Relaxed crystal structures

Rb2Na2CeO4 (C2/m), relaxed in HSE06:
{"group": "C2/m", "cell": {"a": 13.062, "b": 3.685, "c": 9.136, "beta": 129.92}, "sites": [["Rb", "4i", 0.1719, 0, 0.7769], ["Na", "4i", 0.351, 0, 0.6209], ["Ce", "2a", 0, 0, 0], ["O", "4i", 0.1962, 0, 0.2852], ["O", "4i", 0.4397, 0, 0.0903]]}

CePa2O7 (R-3m), relaxed in HSE06:
{"group": "R-3m", "cell": {"a": 3.846, "c": 31.142}, "sites": [["Ce", "3a", 0, 0, 0], ["Pa", "6c", 0, 0, 0.4333], ["O", "3b", 0, 0, 0.5], ["O", "6c", 0, 0, 0.0734], ["O", "6c", 0, 0, 0.2216], ["O", "6c", 0, 0, 0.3586]]}

Rb2CeO3 (C2/m), relaxed in HSE06:
{"group": "C2/m", "cell": {"a": 6.341, "b": 10.948, "c": 6.936, "beta": 108.24}, "sites": [["Rb", "2a", 0, 0, 0], ["Rb", "2d", 0, 0.5, 0.5], ["Rb", "4g", 0, 0.3431, 0], ["Ce", "4h", 0, 0.167, 0.5], ["O", "4i", 0.1634, 0, 0.6825], ["O", "8j", 0.2348, 0.2006, 0.315]]}

Rb2CeO3 (Cmc21), relaxed in HSE06:
{"group": "Cmc2_1", "cell": {"a": 11.186, "b": 7.312, "c": 6.404}, "sites": [["Rb", "8b", 0.3357, 0.1369, 0.25], ["Ce", "4a", 0, 0.0961, 0.2928], ["O", "8b", 0.124, 0.0252, 0.0289], ["O", "4a", 0, 0.3611, 0.3734]]}

CePa2O7 (Immm), relaxed in HSE06:
{"group": "Immm", "cell": {"a": 3.824, "b": 5.453, "c": 11.239}, "sites": [["Ce", "2a", 0, 0, 0], ["Pa", "4i", 0, 0, 0.3449], ["O", "2d", 0.5, 0, 0.5], ["O", "4h", 0, 0.2751, 0.5], ["O", "8l", 0, 0.2389, 0.1811]]}
